Tetragonal Y3Si2F from first principles

This crystal was built from La3Si2F (P-4m2; itself a randomly generated crystal) by replacing La by Y.

VASP relaxed the cell in PBEsol, with PBE PAW potentials (F, Si, Y_sv), a 520 eV cutoff, Gaussian smearing of 0.1 eV. That geometry also served for r2SCAN (VASP). A copy was also relaxed with the machine-learned potential PET-MAD-S 1.6.

Computing times, on virtual CPUs of a shared server
Method | k-points | One run
PBEsol (VASP) | 9×9×4 | 68 s on 2 CPUs
r2SCAN (VASP) | 9×9×4 | 6.9 min on 1 CPU
HSEsol (VASP) | 5×5×2 | 4.1 min on 6 CPUs
PET-MAD-S 1.6 | n/a | under 1 s on 1 CPU
One run is the wall time to compute the 6-atom cell from scratch, at fixed geometry with those k-points, plus any analysis of its bands, orbitals and charges, which differs between methods.

The density of states is a broadened average over interpolated bands, and can be 20% or more from the value at the Fermi level itself.

The crystal is tetragonal (P-4m2). Its primitive cell in JSON:
{"lattice_angstrom": [[3.9049, 0.0, 0.0], [0.0, 3.9049, 0.0], [0.0, 0.0, 8.9383]], "species": ["F", "Si", "Si", "Y", "Y", "Y"], "fractional": [[0.0, 0.0, 0.0], [0.0, 0.5, 0.2668], [0.5, 0.0, 0.7332], [0.0, 0.5, 0.8576], [0.5, 0.0, 0.1424], [0.0, 0.0, 0.5]]}

Formation energy (eV/atom): PBEsol gives −1.151, PET-MAD-S 1.6 gives −1.240
Volume per atom (Å³): PBEsol gives 22.72, PET-MAD-S 1.6 gives 23.65
Bulk modulus (GPa): PET-MAD-S 1.6 gives 70
Density of states at E_F (states/eV per atom): PBEsol gives 0.77, r2SCAN gives 0.62

It has no band gap in PBEsol, and the states at the Fermi level are mainly Y d.

At 0 K, PET-MAD-S 1.6 finds no imaginary vibration in a supercell of 24 atoms.